Relaxed structures from a DFT study of N on O's site next to N on O's site in Ga2O3 (C2/m); on the O site with 3 Ga at a mean 1.87 Å and the O site with 3 Ga at a mean 1.87 Å

They can include metastable forms, forms that only their symmetry keeps from distorting, and reference structures, such as a clean host or a free molecule. Many lattices were held, and may come from another functional. Learned potentials proposed many of the starting structures, and made any amorphous part.

A supercell with the defect (68 Ga, 2 N and 100 O atoms, charge +1, net moment 1 μB), relaxed in HSE06:
170
Lattice="-3.3507 -4.5598 -11.2842 -1.3888 -12.1593 5.641 -10.8679 6.0797 -5.6454" pbc="T T T"
Ga -13.525 1.514 -15.283
O -13.044 -4.573 -13.487
O -13.056 -1.524 -13.504
O -13.068 1.514 -13.51
Ga -10.179 -3.045 -12.957
Ga -10.176 -0.021 -12.96
O -9.192 -4.562 -12.66
O -9.183 -1.532 -12.668
Ga -13.395 -6.086 -12.319
Ga -13.375 -3.048 -12.338
Ga -13.392 -0.006 -12.343
O -5.388 -4.566 -11.655
O -11.516 -0.005 -11.661
O -11.51 -6.091 -11.617
O -11.507 -3.047 -11.647
O -13.559 -7.607 -10.896
O -7.445 -6.086 -10.917
O -13.546 -4.585 -10.901
O -7.441 -3.048 -10.926
O -13.558 -1.526 -10.929
Ga -11.678 -10.632 -10.231
Ga -11.688 -7.602 -10.218
Ga -5.552 -6.085 -10.24
Ga -11.671 -4.57 -10.211
Ga -5.558 -3.046 -10.237
Ga -11.676 -1.528 -10.241
Ga -11.692 1.507 -10.249
O -9.784 -7.606 -9.877
O -3.638 -6.086 -9.935
O -9.764 -4.564 -9.906
O -9.768 -1.532 -9.917
O -9.771 1.491 -9.947
Ga -8.788 -9.123 -9.634
Ga -8.789 -6.088 -9.632
Ga -8.776 -3.046 -9.624
Ga -8.777 -0.02 -9.633
O -12.032 -12.152 -9.093
O -5.892 -7.603 -9.074
O -5.906 -4.573 -9.081
O -12.02 -3.044 -9.074
O -5.901 -1.525 -9.084
O -12.024 0.001 -9.085
O -11.925 3.076 -9.102
O -11.964 -9.099 -9.016
O -11.96 -6.107 -9.005
O -8.321 -12.162 -7.856
O -8.327 0.004 -7.859
O -8.417 -9.09 -7.834
O -8.422 -6.116 -7.83
O -8.324 -3.041 -7.847
Ga -5.436 -13.677 -7.301
Ga -5.41 -10.651 -7.307
Ga -5.367 -7.61 -7.319
Ga -5.436 -4.566 -7.311
Ga -11.57 -3.02 -7.299
Ga -5.461 -1.519 -7.308
Ga -11.571 0.006 -7.308
Ga -11.558 3.049 -7.3
Ga -11.578 -9.165 -7.233
Ga -11.581 -6.036 -7.224
O -10.563 4.567 -7.055
O -4.431 -12.171 -7.012
O -10.572 -10.669 -6.999
O -4.412 -9.139 -7.017
O -4.427 -6.073 -7.024
O -10.576 -4.532 -6.985
O -4.47 -3.039 -7.021
O -10.579 -1.508 -7.015
O -10.583 1.524 -7.026
Ga -8.661 -13.686 -6.698
Ga -8.646 -10.658 -6.691
Ga -8.655 -4.547 -6.683
Ga -2.58 -3.058 -6.718
Ga -8.671 -1.512 -6.691
Ga -8.676 1.53 -6.72
Ga -8.512 -7.604 -6.644
N -10.792 -7.599 -6.326
O -6.776 -13.686 -6.009
O -6.753 -10.653 -6.022
O -12.987 -9.146 -6.01
O -6.702 -7.605 -6.014
O -12.991 -6.048 -6.001
O -6.766 -4.557 -6.014
O -6.789 -1.513 -6.003
O -6.801 1.545 -6.031
O -8.822 -12.166 -5.284
O -8.745 -9.151 -5.29
O -8.749 -6.053 -5.282
O -2.713 -4.563 -5.273
O -8.831 -3.035 -5.271
O -2.778 -1.514 -5.273
O -8.84 0.007 -5.285
O -8.838 3.051 -5.315
N -10.942 -7.6 -4.965
Ga -6.935 -12.168 -4.6
Ga -6.892 -9.138 -4.579
Ga -13.224 -7.596 -4.648
Ga -6.9 -6.061 -4.569
Ga -6.955 -3.034 -4.589
Ga -6.972 0.008 -4.595
Ga -6.952 3.046 -4.613
O -5.037 -15.207 -4.273
O -5.028 -12.163 -4.271
O -5.001 -9.122 -4.274
O -5.009 -6.081 -4.266
O -11.164 -4.53 -4.291
O -5.052 -3.046 -4.263
O -11.164 -1.508 -4.264
O -5.067 0.02 -4.27
O -11.155 1.522 -4.272
Ga -10.154 -9.164 -4.067
Ga -10.158 -6.034 -4.058
Ga -4.054 -13.687 -3.977
Ga -4.033 -10.649 -3.981
Ga -4.018 -7.6 -3.979
Ga -4.043 -4.553 -3.976
Ga -10.171 -3.019 -3.972
Ga -4.112 -1.509 -3.967
Ga -10.168 0.005 -3.975
Ga -10.161 3.039 -3.995
O -7.272 -10.646 -3.441
O -7.254 -7.601 -3.447
O -7.279 -4.554 -3.423
O -7.291 -1.516 -3.428
O -7.303 1.534 -3.445
O -9.776 -9.092 -2.286
O -9.772 -6.1 -2.275
O -3.614 -13.678 -2.199
O -3.597 -10.633 -2.205
O -3.578 -7.594 -2.203
O -3.573 -4.546 -2.205
O -9.704 -3.046 -2.199
O -3.587 -1.516 -2.213
O -3.579 1.514 -2.214
Ga -6.835 -10.63 -1.665
Ga -6.814 -7.592 -1.669
Ga -6.836 -1.519 -1.653
Ga -6.822 -4.554 -1.649
O -5.867 -12.157 -1.371
O -5.84 -9.116 -1.375
O -5.831 -6.071 -1.373
O -11.965 -4.557 -1.375
O -5.842 -3.034 -1.352
Ga -3.976 -12.141 -1.067
Ga -10.048 -7.597 -1.073
Ga -10.058 -4.567 -1.06
Ga -3.933 -9.111 -1.046
Ga -3.921 -6.073 -1.05
Ga -3.927 -3.034 -1.047
Ga -3.931 0.002 -1.049
O -2.046 -9.113 -0.361
O -8.176 -7.592 -0.395
O -2.038 -6.072 -0.361
O -8.173 -4.574 -0.356
O -2.035 -3.034 -0.37
O -10.212 -6.065 0.35
O -4.115 -10.626 0.376
O -4.092 -7.593 0.363
O -4.091 -4.554 0.368
Ga -2.222 -10.621 1.046
Ga -2.198 -4.561 1.047
Ga -2.207 -7.593 1.052
O -6.437 -9.108 1.366
O -6.42 -6.083 1.368
Ga -5.458 -10.628 1.661
Ga -5.432 -7.601 1.655
O -2.451 -12.189 2.189
O -2.547 -9.117 2.211
O -2.549 -6.073 2.212
Ga -2.08 -12.156 3.988
